Relaxed point defects in Tl2CdTiTe4 (I-42m)

Each is one defect in a periodic cell, named by the atoms that it adds and removes. Nearby atoms may have rearranged, and its site needn't be the most stable one. Unless it was free, the lattice is the bulk crystal's, which may come from another functional.

One interstitial Tl atom (Cd6Te24Ti6Tl13, charge +2, atomic moments summing to 0.7 μB), relaxed in r2SCAN+rVV10:
49
Lattice="4.3086 4.3086 10.3362 -4.3086 -4.3086 10.3362 8.6172 -8.6172 0" pbc="T T T"
Te 2.729 -2.834 1.527
Te 5.85 -5.725 1.607
Ti 8.637 -8.567 3.469
Cd 4.225 -4.236 3.476
Te 7.083 -7.085 5.004
Te 1.493 -1.49 4.98
Te 2.724 -5.81 5.297
Te 5.759 -2.788 5.385
Tl 4.208 -8.537 6.757
Cd 8.567 -8.635 6.883
Tl -0.048 -4.3 6.949
Ti 4.178 -4.272 6.852
Tl 4.279 0.016 6.902
Tl 8.411 -4.399 6.97
Te 5.564 -5.904 8.413
Te 2.685 -2.722 8.365
Te 1.46 -7.146 8.773
Te 10.031 -7.106 8.811
Te -1.512 -1.557 8.765
Te 7.135 -1.608 8.835
Tl 9.913 -4.034 10.221
Tl 4.282 -8.638 10.34
Cd -3.966 -4.317 10.339
Cd 3.863 -4.276 10.349
Ti -0.023 -0.083 10.331
Tl 4.28 0.011 10.307
Ti 8.58 -0.015 10.337
Tl -0.024 -4.41 10.388
Tl 7.115 -4.667 10.674
Te 1.526 -1.553 11.862
Te 7.008 -7.369 11.999
Te 2.92 2.796 12.197
Te 5.84 -11.337 12.3
Te 2.727 -5.927 12.293
Te 5.497 -2.695 12.261
Tl 8.695 -4.166 13.741
Ti 4.182 -4.363 13.849
Tl -0.059 -4.3 13.803
Tl 4.305 -8.58 13.889
Cd 0.094 -0.147 13.855
Tl 4.187 0.046 13.882
Te 5.805 -5.808 15.314
Te 2.724 -2.831 15.379
Te 10.135 -7.092 15.632
Te -1.521 -1.533 15.742
Cd 4.267 -4.371 17.24
Ti 0.102 -0.065 17.171
Te 7.417 -6.974 18.698
Te 1.574 -1.602 18.738

Te in place of one Cd atom (Cd5Te25Ti6Tl12, charge +2), relaxed in r2SCAN+rVV10:
48
Lattice="4.3086 4.3086 10.3362 -4.3086 -4.3086 10.3362 8.6172 -8.6172 0" pbc="T T T"
Te 5.839 -5.832 1.515
Te 2.787 -2.787 1.517
Cd 4.313 -4.308 3.413
Ti -0.01 -0.016 3.675
Te 7.091 -7.083 5.108
Te 1.537 -1.537 5.108
Te 2.818 -5.816 5.338
Te 5.803 -2.804 5.345
Tl 4.403 -8.556 6.896
Tl 8.55 -4.395 6.902
Ti 4.308 -4.314 6.899
Tl 0.058 -4.199 6.901
Tl 4.24 -0.093 6.901
Cd 0.003 -0.002 6.985
Te 5.812 -5.814 8.46
Te 2.812 -2.807 8.46
Te 1.495 -7.098 8.789
Te 10.135 -7.081 8.828
Te -1.525 -1.548 8.824
Te 7.126 -1.523 8.788
Te 4.32 -12.908 10.337
Tl 4.267 -8.472 10.339
Tl 4.323 -0.128 10.343
Ti -0.005 -0.01 10.328
Ti 8.617 -0.004 10.335
Tl 0.116 -4.332 10.351
Cd 4.313 -4.309 10.356
Tl 8.511 -4.328 10.351
Te 7.09 -7.095 11.835
Te 1.528 -1.531 11.834
Te 2.826 -5.813 12.263
Te 5.793 -2.808 12.265
Te 2.85 2.827 12.34
Te 5.77 -11.453 12.395
Cd 0.007 0.002 13.659
Tl 4.199 -8.526 13.815
Tl 0.101 -4.391 13.797
Tl 8.498 -4.218 13.793
Tl 4.424 -0.121 13.814
Ti 4.307 -4.308 13.853
Te 5.834 -5.833 15.36
Te 2.787 -2.776 15.363
Te 10.165 -7.056 15.477
Te -1.53 -1.547 15.494
Ti 0.011 0.005 16.914
Cd 4.31 -4.307 17.247
Te 7.145 -7.156 18.555
Te 1.466 -1.465 18.572

Te in place of one Cd atom (Cd5Te25Ti6Tl12, charge +1, atomic moments summing to 0.6 μB), relaxed in r2SCAN+rVV10:
48
Lattice="4.3086 4.3086 10.3362 -4.3086 -4.3086 10.3362 8.6172 -8.6172 0" pbc="T T T"
Te 8.643 -8.571 0.34
Te 5.832 -5.826 1.51
Te 2.785 -2.786 1.509
Cd 4.309 -4.305 3.416
Ti -0.008 -0.011 3.725
Te 7.092 -7.073 5.134
Te 1.529 -1.544 5.135
Te 2.809 -5.81 5.33
Te 5.811 -2.812 5.338
Tl 4.343 -8.727 6.892
Tl 8.668 -4.393 6.89
Ti 4.307 -4.314 6.895
Tl -0.061 -4.195 6.891
Tl 4.295 0.069 6.894
Cd 0.004 0.003 7.006
Te 5.811 -5.826 8.442
Te 2.813 -2.793 8.444
Te 1.485 -7.11 8.753
Te 10.137 -7.07 8.848
Te -1.526 -1.561 8.833
Te 7.128 -1.509 8.755
Tl 4.206 -8.534 10.311
Tl 0.11 -4.358 10.33
Cd 4.311 -4.31 10.307
Tl 8.501 -4.31 10.335
Tl 4.369 -0.061 10.32
Ti -0.008 -0.011 10.331
Te 7.079 -7.107 11.832
Te 1.537 -1.52 11.828
Te 2.826 -5.847 12.196
Te 5.794 -2.782 12.198
Te 11.403 -5.803 12.472
Te -2.755 -2.801 12.562
Cd 0.006 0.001 13.662
Tl 4.211 -8.494 13.817
Tl 0.107 -4.494 13.802
Ti 4.31 -4.316 13.753
Tl 8.51 -4.121 13.799
Tl 4.406 -0.165 13.822
Te 5.839 -5.807 15.282
Te 2.788 -2.816 15.282
Te 10.158 -7.041 15.476
Te -1.52 -1.564 15.503
Ti 0.015 0.007 16.961
Cd 4.311 -4.314 17.186
Te 7.118 -7.178 18.518
Te 1.497 -1.455 18.521
Ti 4.305 -4.311 20.654

Te in place of one Ti atom (Cd6Te25Ti5Tl12, charge +2), relaxed in r2SCAN+rVV10:
48
Lattice="4.3086 4.3086 10.3362 -4.3086 -4.3086 10.3362 8.6172 -8.6172 0" pbc="T T T"
Ti 4.305 -4.314 0.014
Te 5.841 -5.839 1.531
Te 2.778 -2.781 1.537
Cd 4.309 -4.311 3.39
Te 0.016 0.008 3.48
Te 2.782 -5.847 5.244
Te 5.83 -2.777 5.247
Te 7.058 -7.09 5.402
Te 1.558 -1.546 5.432
Ti 4.304 -4.314 6.711
Tl 4.248 -8.725 6.889
Tl -0.067 -4.368 6.887
Tl 8.67 -4.251 6.886
Tl 4.376 0.073 6.88
Cd 8.617 -8.61 7.237
Te 5.833 -5.829 8.261
Te 2.776 -2.787 8.252
Te 1.476 -7.117 8.765
Te 7.135 -1.515 8.768
Te 10.157 -7.047 9.139
Te -1.558 -1.579 9.13
Tl 4.151 -8.543 10.311
Tl 0.055 -4.462 10.342
Cd 4.309 -4.313 10.258
Tl 4.462 -0.053 10.312
Tl 8.548 -4.188 10.356
Ti -0.004 -0.004 10.586
Te 5.879 -11.324 11.882
Te 7.073 -7.062 11.982
Te 1.543 -1.552 11.986
Te 2.767 2.74 11.956
Te 2.819 -5.822 12.16
Te 5.786 -2.799 12.164
Ti 4.306 -4.317 13.738
Cd 8.614 -8.615 13.837
Tl 4.328 -8.532 13.776
Tl 0.097 -4.3 13.773
Tl 8.507 -4.285 13.782
Tl 4.274 -0.111 13.779
Te 5.811 -5.809 15.292
Te 2.813 -2.819 15.297
Te 10.146 -7.068 15.67
Te -1.534 -1.556 15.664
Ti -0.002 -0.007 17.15
Cd 4.312 -4.32 17.206
Te 7.073 -7.106 18.656
Te 1.537 -1.529 18.657
Cd -0.004 -0.008 20.464

Te in place of one Ti atom (Cd6Te25Ti5Tl12, charge +4), loosely relaxed in r2SCAN+rVV10:
48
Lattice="4.3086 4.3086 10.3362 -4.3086 -4.3086 10.3362 8.6172 -8.6172 0" pbc="T T T"
Te 5.79 -5.838 1.488
Te 2.722 -2.76 1.627
Cd 4.344 -4.286 3.389
Te -0.742 -1.126 3.995
Te 7.176 -7.246 4.98
Te 2.781 -5.827 5.241
Te 5.831 -2.75 5.266
Te 1.803 -1.935 5.997
Ti 4.219 -4.189 6.713
Tl 8.662 -4.056 6.808
Tl 4.216 -8.349 6.914
Cd 8.942 -8.242 6.886
Tl -0.049 -4.593 7.032
Tl 4.434 0.078 6.992
Te 5.822 -5.685 8.195
Te 2.793 -2.742 8.475
Te 1.441 -7.118 8.786
Te 7.069 -1.494 8.803
Te -1.55 -1.683 8.916
Te 1.492 1.437 9.062
Tl 8.545 -4.206 10.218
Cd 4.33 -12.777 10.301
Tl 4.035 -8.7 10.283
Tl 4.376 -0.005 10.429
Ti 8.535 0.032 10.377
Tl 0.195 -4.462 10.481
Ti -0.091 -0.096 10.53
Cd 4.7 -4.924 10.59
Te -2.401 -2.414 11.491
Te 11.202 -5.791 11.848
Te 7.072 -7.017 11.882
Te 1.566 -1.51 11.977
Te 5.678 -2.794 12.172
Te 2.759 -5.928 12.304
Cd 8.557 -8.658 13.748
Tl 4.549 -8.511 13.686
Tl 8.32 -4.105 13.667
Ti 4.215 -4.299 13.792
Tl -0.065 -4.348 13.891
Tl 4.38 -0.296 13.877
Te 5.808 -5.742 15.31
Te 2.714 -2.794 15.356
Te 9.789 -6.798 15.52
Te -1.493 -1.499 15.722
Cd 4.249 -4.309 17.24
Ti 0.099 -0.035 17.242
Te 7.147 -7.079 18.616
Te 1.456 -1.558 18.846

Te in place of one Ti atom (Cd6Te25Ti5Tl12, charge -2), relaxed in r2SCAN+rVV10:
48
Lattice="4.3086 4.3086 10.3362 -4.3086 -4.3086 10.3362 8.6172 -8.6172 0" pbc="T T T"
Te 5.805 -5.842 1.57
Te 2.754 -2.816 1.591
Cd 4.347 -4.276 3.472
Te -0.26 -0.365 3.63
Te 7.066 -6.884 5.199
Te 1.839 -1.636 5.34
Te 2.841 -5.823 5.356
Te 5.811 -2.766 5.397
Tl 4.547 -8.568 6.847
Cd 0.03 -0.005 6.836
Ti 4.291 -4.287 6.924
Tl 8.525 -4.243 6.878
Tl 0.027 -4.102 6.886
Tl 4.243 -0.075 6.962
Te 5.791 -5.809 8.477
Te -1.584 -1.607 8.462
Te 2.809 -2.843 8.561
Te 1.448 -7.127 8.83
Te 7.092 -1.524 8.834
Te 9.761 -7.452 9.119
Cd 4.571 -12.627 10.224
Tl 4.166 -8.624 10.292
Tl -0.038 -4.48 10.343
Tl 8.687 -4.503 10.265
Tl 4.13 0.114 10.345
Cd 4.28 -4.373 10.435
Ti 8.577 -0.024 10.379
Ti 8.157 -9.071 10.654
Te 11.42 -5.714 11.663
Te 6.234 -10.959 11.842
Te 7.036 -7.086 12.015
Te 1.504 -1.601 12.027
Te 2.782 -5.878 12.309
Te 5.79 -2.825 12.287
Tl 8.569 -4.301 13.735
Tl 4.529 -8.852 13.751
Cd 8.577 -8.651 13.84
Ti 4.281 -4.35 13.822
Tl -0.288 -4.137 13.76
Tl 4.25 -0.188 13.826
Te 5.817 -5.811 15.366
Te 2.789 -2.837 15.369
Te 1.52 1.513 15.558
Te -1.524 -1.537 15.796
Ti 8.662 -8.569 17.22
Cd 4.297 -4.333 17.268
Te 7.134 -7.034 18.685
Te 1.564 -1.472 18.717

Te in place of one Ti atom (Cd6Te25Ti5Tl12, charge +1, atomic moments summing to 0.6 μB), relaxed in r2SCAN+rVV10:
48
Lattice="4.3086 4.3086 10.3362 -4.3086 -4.3086 10.3362 8.6172 -8.6172 0" pbc="T T T"
Ti 4.303 -4.317 0.02
Te 5.839 -5.837 1.549
Te 2.78 -2.785 1.552
Cd 4.312 -4.31 3.417
Te 0.013 0.014 3.469
Te 2.791 -5.843 5.278
Te 5.824 -2.783 5.286
Te 7.017 -7.03 5.426
Te 1.591 -1.591 5.428
Ti 4.304 -4.316 6.78
Tl 4.31 -8.701 6.886
Tl -0.057 -4.315 6.892
Tl 8.655 -4.301 6.894
Tl 4.311 0.046 6.874
Cd 8.613 -8.618 7.156
Te 5.823 -5.832 8.326
Te 2.787 -2.793 8.32
Te 1.475 -7.116 8.779
Te 7.134 -1.515 8.776
Te 10.123 -7.056 9.015
Te -1.526 -1.574 9.003
Tl 4.193 -8.578 10.313
Tl 0.021 -4.422 10.34
Cd 4.307 -4.309 10.288
Tl 4.418 -0.021 10.309
Tl 8.584 -4.23 10.352
Ti -0.009 -0.009 10.493
Te 5.865 -11.349 11.935
Te 7.078 -7.078 11.941
Te 1.544 -1.536 11.941
Te 2.779 2.75 11.992
Te 2.819 -5.826 12.188
Te 5.791 -2.794 12.189
Tl 4.329 -8.56 13.791
Tl 0.07 -4.311 13.767
Ti 4.306 -4.313 13.754
Tl 8.538 -4.264 13.781
Tl 4.292 -0.081 13.788
Cd -0.001 -0.001 13.802
Te 5.818 -5.811 15.298
Te 2.805 -2.81 15.301
Te 10.137 -7.073 15.649
Te -1.527 -1.551 15.644
Ti -0.002 -0.007 17.147
Cd 4.31 -4.316 17.209
Te 7.083 -7.1 18.654
Te 1.528 -1.532 18.655
Cd -0.004 -0.008 20.476

Te in place of one Ti atom (Cd6Te25Ti5Tl12, charge -1, atomic moments summing to 0.6 μB), relaxed in r2SCAN+rVV10:
48
Lattice="4.3086 4.3086 10.3362 -4.3086 -4.3086 10.3362 8.6172 -8.6172 0" pbc="T T T"
Te 5.8 -5.852 1.571
Te 2.742 -2.815 1.588
Cd 4.336 -4.28 3.456
Te -0.087 -0.134 3.543
Te 7.046 -6.951 5.273
Te 2.828 -5.835 5.327
Te 1.678 -1.622 5.342
Te 5.804 -2.77 5.366
Tl 4.464 -8.628 6.885
Ti 4.306 -4.312 6.881
Tl -0.029 -4.199 6.899
Tl 8.578 -4.204 6.899
Tl 4.273 -0.034 6.934
Cd 8.623 -8.608 6.975
Te 5.811 -5.824 8.434
Te 2.786 -2.837 8.451
Te -1.605 -1.634 8.52
Te 1.437 -7.133 8.823
Te 7.086 -1.535 8.822
Te 9.87 -7.333 9.145
Cd 4.542 -12.673 10.269
Tl 4.144 -8.655 10.33
Tl 8.618 -4.472 10.342
Tl -0.081 -4.473 10.352
Cd 4.265 -4.368 10.37
Tl 4.164 0.011 10.362
Ti 8.569 -0.03 10.38
Ti 8.225 -8.998 10.566
Te 11.436 -5.78 11.827
Te 6.225 -10.978 11.876
Te 7.023 -7.101 11.984
Te 1.498 -1.608 11.974
Te 5.778 -2.833 12.247
Te 2.777 -5.876 12.262
Tl 4.521 -8.779 13.787
Ti 4.278 -4.357 13.791
Tl 8.552 -4.277 13.779
Tl -0.154 -4.167 13.769
Tl 4.29 -0.187 13.835
Cd -0.004 -0.011 13.807
Te 2.79 -2.842 15.345
Te 5.811 -5.814 15.352
Te 1.535 1.536 15.561
Te -1.498 -1.518 15.758
Ti 0.051 0.052 17.207
Cd 4.288 -4.338 17.258
Te 7.127 -7.071 18.714
Te 1.525 -1.496 18.725

Te in place of one Tl atom (Cd6Te25Ti6Tl11, charge +3), relaxed in r2SCAN+rVV10:
48
Lattice="4.3086 4.3086 10.3362 -4.3086 -4.3086 10.3362 8.6172 -8.6172 0" pbc="T T T"
Te 5.994 -5.727 1.516
Te 2.825 -2.82 1.57
Cd 4.356 -4.366 3.438
Ti -0.05 -0.068 3.456
Te 7.088 -7.157 5.019
Te 1.446 -1.605 4.975
Te 2.781 -5.863 5.291
Te 5.845 -2.941 5.431
Tl -0.137 -4.253 6.799
Ti 4.165 -4.327 6.84
Tl 8.904 -4.387 6.897
Tl 4.532 -0.155 6.873
Cd 0.005 -0.048 6.887
Tl 4.323 -8.987 7.017
Te 2.665 -2.727 8.308
Te 5.761 -5.709 8.59
Te 7.019 -10.14 8.755
Te 10.044 -7.104 8.78
Te 1.589 -7.036 8.79
Te 7.221 -1.471 8.837
Ti 8.524 -8.64 10.259
Te 4.204 -7.377 10.31
Tl -0.129 -4.19 10.32
Cd 4.271 -3.694 10.328
Tl 4.213 0.209 10.273
Cd 4.361 4.189 10.343
Ti 0.082 -8.58 10.408
Tl 8.737 -4.21 10.427
Te 6.972 -7.111 11.823
Te 1.447 -1.471 11.827
Te 2.827 -5.665 12.167
Te -2.827 -2.874 12.248
Te 2.78 2.729 12.223
Te 5.977 -2.756 12.272
Tl 4.288 -0.076 13.707
Tl 4.295 -8.92 13.783
Cd 8.477 -8.746 13.762
Tl -0.343 -4.44 13.803
Ti 4.55 -4.339 13.811
Tl 8.768 -4.314 13.888
Te 2.876 -2.96 15.224
Te 5.962 -5.916 15.332
Te 10.031 -7.192 15.622
Te -1.483 -1.676 15.703
Cd 4.399 -4.466 17.172
Ti 0.004 -0.117 17.232
Te 1.578 -1.593 18.744
Te 7.14 -7.225 18.804

Te in place of one Tl atom (Cd6Te25Ti6Tl11, charge +1), relaxed in r2SCAN+rVV10:
48
Lattice="4.3086 4.3086 10.3362 -4.3086 -4.3086 10.3362 8.6172 -8.6172 0" pbc="T T T"
Te 5.962 -5.718 1.411
Te 2.811 -2.805 1.468
Ti 8.595 -8.613 3.365
Cd 4.383 -4.266 3.354
Te 6.99 -7.289 4.942
Te 1.528 -1.506 4.869
Te 2.902 -5.825 5.212
Te 5.882 -2.774 5.256
Tl 0.064 -4.274 6.739
Ti 4.35 -4.293 6.784
Cd 0.043 -0.053 6.811
Tl 4.536 -0.063 6.832
Tl 4.283 -8.61 7.396
Tl 8.527 -4.084 7.413
Te 2.81 -2.754 8.286
Te 5.833 -5.781 8.358
Te 1.465 -6.969 8.616
Te 10.029 -7.079 8.736
Te -1.527 -1.55 8.666
Te 7.122 -1.444 8.811
Ti 8.521 -8.63 10.211
Ti 0.062 -8.495 10.204
Tl -0.117 -4.238 10.218
Cd 4.33 -4.22 10.173
Tl 4.095 0.102 10.238
Tl 8.688 -4.315 10.741
Te 4.223 -8.42 11.531
Te 1.465 -1.473 11.746
Te 6.984 -7.106 11.816
Te 2.818 -5.913 11.974
Te 5.755 -11.314 12.134
Te 5.796 -2.876 12.201
Te 2.831 2.776 12.15
Ti 4.327 -4.438 13.722
Tl -0.144 -4.344 13.681
Tl 4.393 -0.101 13.67
Cd -0.049 -0.048 13.716
Tl 8.541 -4.419 14.099
Tl 4.444 -8.888 14.645
Te 2.815 -2.856 15.149
Te 5.834 -5.821 15.344
Te 10.073 -7.113 15.563
Te -1.355 -1.692 15.65
Cd 4.276 -4.264 17.163
Ti 0.038 -0.038 17.152
Te 7.171 -7.159 18.726
Te 1.588 -1.52 18.684
Cd 0.055 -0.044 20.59

Te in place of one Tl atom (Cd6Te25Ti6Tl11, charge +2, atomic moments summing to 0.6 μB), relaxed in r2SCAN+rVV10:
48
Lattice="4.3086 4.3086 10.3362 -4.3086 -4.3086 10.3362 8.6172 -8.6172 0" pbc="T T T"
Te 5.954 -5.776 1.446
Te 2.83 -2.784 1.442
Cd 4.351 -4.283 3.341
Ti 8.604 -8.613 3.357
Te 7.016 -7.223 4.921
Te 1.529 -1.497 4.862
Te 2.878 -5.823 5.22
Te 5.864 -2.779 5.232
Tl 0.041 -4.266 6.729
Ti 4.356 -4.31 6.782
Tl 4.422 -0.077 6.808
Cd 0.059 -0.013 6.802
Tl 4.34 -8.634 7.304
Tl 8.502 -3.996 7.539
Te 5.864 -5.798 8.339
Te 2.822 -2.794 8.3
Te 1.519 -7.028 8.638
Te 10.059 -7.053 8.715
Te -1.499 -1.534 8.656
Te 7.091 -1.403 8.793
Ti 8.557 -8.621 10.191
Ti 0.081 -8.519 10.222
Tl -0.038 -4.277 10.169
Cd 4.346 -4.281 10.194
Tl 4.136 0.098 10.238
Tl 8.691 -4.398 10.805
Te 4.281 -8.571 11.7
Te 1.481 -1.485 11.73
Te 6.989 -7.132 11.824
Te 2.854 -5.964 12.029
Te 5.75 -11.322 12.09
Te 5.791 -2.858 12.187
Te 2.836 2.766 12.159
Tl -0.081 -4.334 13.644
Ti 4.317 -4.415 13.706
Tl 4.358 -0.105 13.676
Cd 0.007 -0.019 13.688
Tl 8.462 -4.346 14.113
Tl 4.374 -8.852 14.806
Te 2.804 -2.838 15.151
Te 5.805 -5.84 15.326
Te 10.079 -7.09 15.572
Te -1.427 -1.61 15.568
Ti 0.009 -0.008 17.132
Cd 4.268 -4.238 17.157
Te 7.152 -7.117 18.703
Te 1.559 -1.5 18.65
Cd 0.004 -0.059 20.558

Cd in place of one Te atom (Cd7Te23Ti6Tl12, charge +2), loosely relaxed in r2SCAN+rVV10:
48
Lattice="4.3086 4.3086 10.3362 -4.3086 -4.3086 10.3362 8.6172 -8.6172 0" pbc="T T T"
Te 5.824 -5.831 1.514
Te 2.792 -2.786 1.498
Te -0.858 -0.867 2.166
Cd 4.303 -4.311 3.408
Ti 0.62 0.609 3.839
Te 7.193 -7.012 5.172
Te 1.528 -1.449 5.184
Te 2.778 -5.817 5.306
Te 5.75 -2.802 5.347
Tl -0.191 -4.371 6.79
Tl 4.208 -8.705 6.862
Ti 4.239 -4.336 6.895
Tl 4.125 -0.122 6.92
Tl 8.398 -4.386 6.997
Cd 8.558 -8.621 7.099
Te 5.724 -5.867 8.458
Te 2.706 -2.853 8.455
Te 1.449 -7.194 8.747
Te 7.069 -1.551 8.743
Te -1.63 -1.632 8.899
Te 10.063 -7.112 9.002
Cd 12.668 -4.53 9.945
Tl 0.139 -4.56 10.23
Tl 4.068 -8.56 10.324
Cd 4.352 -4.215 10.33
Tl 4.336 -0.181 10.342
Ti 8.565 -0.061 10.325
Ti 8.512 -8.7 10.406
Tl 8.373 -4.422 10.451
Te 6.966 -7.215 11.901
Te 1.375 -1.64 11.897
Cd -2.148 -2.433 11.996
Te 2.856 -5.764 12.215
Te 5.844 -2.705 12.209
Tl 4.413 0.409 13.71
Cd 8.577 -8.646 13.755
Tl 0.279 -4.408 13.803
Ti 4.371 -4.225 13.762
Tl 9.042 -4.148 13.781
Tl 4.23 -8.275 13.875
Te 5.88 -5.741 15.283
Te 2.8 -2.757 15.273
Te 6.906 -10.302 15.486
Te 10.014 -7.163 15.659
Ti 8.44 -8.749 17.066
Cd 4.205 -4.371 17.149
Te 6.988 -7.15 18.575
Te 1.434 -1.59 18.561

Cd in place of one Te atom (Cd7Te23Ti6Tl12, charge +4), relaxed in r2SCAN+rVV10:
48
Lattice="4.3086 4.3086 10.3362 -4.3086 -4.3086 10.3362 8.6172 -8.6172 0" pbc="T T T"
Te 5.43 -5.702 1.418
Te 2.775 -2.494 1.699
Te 0.235 -1.196 2.088
Cd 4.167 -4.359 3.566
Ti 1.111 0.647 4.062
Te 7.336 -7.31 4.806
Te 5.759 -2.827 5.311
Te 2.714 -5.883 5.409
Te 1.747 -1.515 5.355
Tl -0.155 -4.085 6.827
Tl 4.276 -8.748 6.941
Tl 8.54 -4.505 6.851
Ti 4.254 -4.327 6.898
Tl 4.312 -0.005 6.955
Cd 0.004 0.002 7.075
Te 5.759 -5.923 8.352
Te 2.795 -2.826 8.533
Te 6.944 -1.578 8.664
Te 6.981 -10.181 8.831
Te 1.266 -7.134 8.75
Te 10.037 -7.04 9.007
Tl 0.153 -4.299 10.228
Ti 8.21 0.074 10.196
Tl 3.747 -8.576 10.311
Cd 4.322 -4.412 10.304
Tl 8.267 -4.379 10.329
Ti 8.46 -8.636 10.376
Tl 4.007 -0.192 10.364
Te 6.863 -7.221 11.891
Te 1.361 -1.548 11.899
Cd -2.096 -2.111 12.138
Te 2.742 -5.837 12.192
Te 5.765 -2.827 12.204
Cd 8.61 -8.475 13.743
Tl 4.088 -8.404 13.778
Ti 4.301 -4.369 13.756
Tl 0.286 -4.35 13.815
Tl 8.404 -4.201 13.827
Tl 4.42 -0.249 13.819
Te 2.807 -2.805 15.231
Te 5.792 -5.883 15.309
Te 6.999 -10.214 15.541
Te 10.057 -7.051 15.629
Ti 8.541 -8.658 17.082
Cd 4.213 -4.406 17.148
Te 1.576 -1.516 18.478
Te 6.996 -7.189 18.692
Cd 0.027 -0.083 20.266

Cd in place of one Te atom (Cd7Te23Ti6Tl12, charge -2, atomic moments summing to 1.5 μB), relaxed in r2SCAN+rVV10:
48
Lattice="4.3086 4.3086 10.3362 -4.3086 -4.3086 10.3362 8.6172 -8.6172 0" pbc="T T T"
Te 5.815 -5.813 1.508
Te 2.782 -2.816 1.521
Ti 8.784 -8.43 3.069
Cd 4.312 -4.305 3.421
Te 7.192 -7.074 4.839
Te 1.541 -1.391 4.84
Te 2.818 -5.818 5.333
Te 5.777 -2.8 5.334
Cd 8.44 -8.78 6.771
Tl 8.494 -4.225 6.844
Tl 4.265 -0.157 6.85
Tl 4.339 -8.749 6.933
Tl -0.133 -4.365 6.937
Ti 4.294 -4.324 6.891
Te 5.811 -5.824 8.44
Te 2.759 -2.822 8.425
Te 9.875 -7.322 8.75
Te 1.465 -7.12 8.8
Te 7.079 -1.539 8.778
Te -1.603 -1.606 8.913
Tl 8.75 -4.577 10.318
Cd 4.337 -4.26 10.348
Ti 8.567 -0.039 10.323
Tl 4.036 0.17 10.308
Tl 4.18 -8.416 10.406
Tl 0.149 -4.466 10.446
Cd -4.098 -4.1 10.423
Ti 8.487 -8.718 10.599
Cd 6.243 -10.957 11.862
Te 7.065 -7.019 12.046
Te 1.57 -1.528 12.039
Te 5.807 -2.751 12.248
Te 2.806 2.803 12.161
Te 2.828 -5.792 12.254
Tl 4.568 -8.931 13.773
Ti 4.334 -4.27 13.801
Tl 8.788 -4.227 13.784
Tl -0.331 -3.972 13.795
Tl 4.311 0.219 13.809
Cd 8.612 -8.601 13.864
Te 5.838 -5.763 15.367
Te 2.817 -2.778 15.357
Te 7.067 -10.14 15.717
Te 10.142 -7.075 15.697
Ti 8.613 -8.614 17.225
Cd 4.267 -4.326 17.232
Te 7.122 -7.132 18.767
Te 1.458 -1.503 18.778

Cd in place of one Te atom (Cd7Te23Ti6Tl12, charge -4), loosely relaxed in r2SCAN+rVV10:
48
Lattice="4.3086 4.3086 10.3362 -4.3086 -4.3086 10.3362 8.6172 -8.6172 0" pbc="T T T"
Te 5.758 -5.783 1.452
Te 2.719 -2.832 1.512
Ti 8.818 -8.395 3.059
Cd 4.294 -4.288 3.384
Te 7.22 -7.05 4.736
Te 1.5 -1.372 4.79
Te 2.839 -5.82 5.324
Te 5.788 -2.813 5.299
Cd 8.147 -9.012 6.649
Tl 8.488 -4.143 6.725
Tl 4.353 -0.166 6.715
Ti 4.31 -4.316 6.893
Tl 4.411 -8.723 7
Tl -0.108 -4.439 6.997
Te 5.832 -5.817 8.435
Te 2.773 -2.82 8.426
Te 7.054 -1.511 8.721
Te 9.613 -7.551 8.769
Te 1.479 -7.07 8.81
Te -1.664 -1.695 8.994
Tl 8.866 -4.722 10.205
Tl 3.837 0.265 10.171
Cd 4.354 -4.26 10.346
Ti 8.523 0 10.271
Cd -3.99 -4 10.423
Tl 4.349 -8.61 10.487
Tl 0.117 -4.449 10.565
Ti 8.34 -8.851 10.76
Cd 6.249 -10.929 11.947
Te 7.13 -6.958 12.127
Te 11.472 -5.744 12.105
Te 1.6 -1.492 12.103
Te 5.827 -2.702 12.209
Te 2.923 -5.777 12.295
Tl 8.789 -4.156 13.728
Tl 4.713 -8.993 13.763
Ti 4.388 -4.207 13.819
Tl -0.5 -3.907 13.766
Tl 4.332 0.205 13.771
Cd 8.605 -8.618 13.958
Te 5.839 -5.739 15.395
Te 2.829 -2.753 15.373
Te 1.574 1.575 15.697
Te 7.085 -10.143 15.863
Cd 4.303 -4.273 17.246
Ti 8.662 -8.569 17.266
Te 7.135 -7.103 18.79
Te 1.465 -1.516 18.808

Cd in place of one Te atom (Cd7Te23Ti6Tl12, charge +3, atomic moments summing to 0.6 μB), relaxed in r2SCAN+rVV10:
48
Lattice="4.3086 4.3086 10.3362 -4.3086 -4.3086 10.3362 8.6172 -8.6172 0" pbc="T T T"
Te 5.75 -5.893 1.517
Te 2.731 -2.81 1.532
Te -0.578 -0.77 2.232
Cd 4.259 -4.355 3.421
Ti 0.85 0.736 3.99
Te 7.209 -7.114 5.06
Te 1.604 -1.455 5.185
Te 2.759 -5.856 5.325
Te 5.75 -2.829 5.31
Tl 4.275 -8.658 6.891
Tl 8.472 -4.397 6.887
Ti 4.248 -4.34 6.884
Tl -0.15 -4.22 6.861
Tl 4.26 -0.084 6.912
Cd -0.006 -0.005 7.097
Te 5.767 -5.884 8.388
Te 2.75 -2.843 8.461
Te 1.4 -7.182 8.769
Te 7.04 -1.562 8.75
Te -1.589 -1.588 8.892
Te 10.09 -7.063 8.978
Tl 3.956 -8.604 10.298
Tl 0.058 -4.547 10.273
Cd 4.324 -4.329 10.299
Tl 8.431 -4.326 10.343
Tl 4.227 -0.128 10.332
Ti 8.509 -0.071 10.337
Ti 8.544 -8.645 10.397
Te 6.953 -7.205 11.896
Te 1.407 -1.599 11.887
Cd -2.124 -2.2 12.064
Te 2.79 -5.822 12.184
Te 5.784 -2.794 12.207
Cd 8.648 -8.552 13.74
Tl 4.139 -8.368 13.775
Tl 0.226 -4.447 13.771
Ti 4.29 -4.305 13.761
Tl 8.512 -4.248 13.781
Tl 4.416 -0.072 13.789
Te 5.798 -5.822 15.281
Te 2.763 -2.804 15.284
Te 6.985 -10.245 15.5
Te 10.056 -7.104 15.664
Ti 8.49 -8.693 17.071
Cd 4.216 -4.377 17.176
Te 6.988 -7.128 18.582
Te 1.467 -1.521 18.585
Cd 8.464 -8.679 20.327
